Relaxed surfaces of Nb5Sb4 (I4/m)

Miller indices refer to the conventional cell with roughly a = 10.2 Å, c = 3.5 Å. A slab's termination, or an adsorbate's site, needn't be the most stable one. Unless it was free, the lattice is the bulk crystal's, which may come from another functional.

A (110) slab (10 Nb and 8 Sb atoms), relaxed in PBEsol:
18
Lattice="3.5307 0 0 1.7654 7.2648 0 0 0 27.0864" pbc="T T F"
Sb 1.765 5.475 7.365
Nb 1.765 0.338 7.886
Sb 3.531 2.491 8.059
Nb 3.531 4.833 9.509
Nb 1.765 7.189 9.916
Nb 1.765 2.283 10.298
Sb 1.765 4.688 11.703
Nb 3.531 6.78 12.202
Sb 3.531 1.712 12.394
Sb 3.531 5.552 14.693
Nb 3.531 0.484 14.884
Sb 1.765 2.577 15.383
Nb 1.765 4.982 16.788
Nb 1.765 0.075 17.171
Nb 3.531 2.431 17.577
Sb 3.531 4.774 19.027
Nb 1.765 6.926 19.201
Sb 1.765 1.79 19.722

A (210) slab (25 Nb and 20 Sb atoms), relaxed in PBEsol:
45
Lattice="3.5307 0 0 0 22.9732 0 0 0 28.9036" pbc="T T F"
Sb 0 16.079 7.185
Nb 1.765 13.901 7.859
Sb 0 11.624 7.99
Sb 1.765 8.762 9.503
Nb 1.765 15.846 9.464
Nb 0 6.653 10.034
Nb 0 13.747 10.056
Sb 1.765 4.466 10.203
Nb 1.765 11.437 10.237
Nb 0 9.203 11.718
Sb 0 16.263 11.69
Sb 0 1.798 11.823
Nb 1.765 6.859 12.102
Nb 1.765 14.105 12.307
Nb 0 4.492 12.439
Sb 0 11.921 12.407
Nb 1.765 22.684 12.427
Sb 0 20.497 12.628
Sb 1.765 9.313 13.878
Nb 1.765 2.326 14.014
Sb 1.765 17.94 14.329
Nb 0 7.175 14.421
Nb 0 0 14.452
Nb 0 15.798 14.483
Sb 1.765 5.033 14.574
Nb 1.765 20.647 14.889
Sb 1.765 13.661 15.026
Sb 0 2.476 16.275
Nb 1.765 0.289 16.476
Sb 0 11.052 16.496
Nb 0 18.481 16.464
Nb 1.765 8.868 16.597
Nb 1.765 16.114 16.801
Sb 0 21.175 17.08
Sb 0 6.71 17.214
Nb 0 13.77 17.185
Nb 1.765 11.536 18.667
Sb 1.765 18.507 18.7
Nb 0 9.226 18.848
Nb 0 16.32 18.87
Nb 1.765 7.127 19.44
Sb 1.765 14.211 19.401
Sb 0 11.349 20.914
Nb 1.765 9.073 21.044
Sb 0 6.894 21.718

A (120) slab (25 Nb and 20 Sb atoms), relaxed in PBEsol:
45
Lattice="3.5307 0 0 0 22.9732 0 0 0 29.8656" pbc="T T F"
Sb 0 22.033 6.927
Nb 1.765 0.776 8.439
Nb 1.765 21.302 9.09
Sb 0 2.838 9.389
Sb 1.765 6.068 9.663
Nb 0 0.032 10.47
Nb 0 7.918 10.833
Sb 0 20.074 11.015
Nb 0 4.746 11.445
Nb 1.765 2.074 11.499
Sb 1.765 9.9 11.697
Sb 0 12.922 11.983
Nb 1.765 21.8 12.433
Nb 1.765 6.892 12.623
Nb 1.765 14.782 13.149
Sb 0 0.859 13.335
Sb 1.765 3.966 13.495
Nb 0 9.014 13.761
Nb 1.765 11.655 13.861
Sb 0 16.798 13.932
Sb 1.765 19.773 14.299
Nb 0 5.777 14.64
Nb 0 13.784 14.933
Nb 0 21.791 15.226
Sb 1.765 7.795 15.567
Sb 0 10.77 15.933
Nb 1.765 15.913 16.004
Nb 0 18.554 16.104
Sb 1.765 0.628 16.37
Sb 0 3.735 16.531
Nb 1.765 12.785 16.716
Nb 1.765 20.676 17.242
Nb 1.765 5.768 17.433
Sb 0 14.646 17.882
Sb 1.765 17.668 18.169
Nb 1.765 2.521 18.366
Nb 0 22.821 18.421
Sb 0 7.494 18.85
Nb 0 19.65 19.033
Nb 0 4.562 19.396
Sb 1.765 21.5 20.202
Sb 0 1.757 20.477
Nb 1.765 6.266 20.776
Nb 1.765 3.819 21.427
Sb 0 5.535 22.939
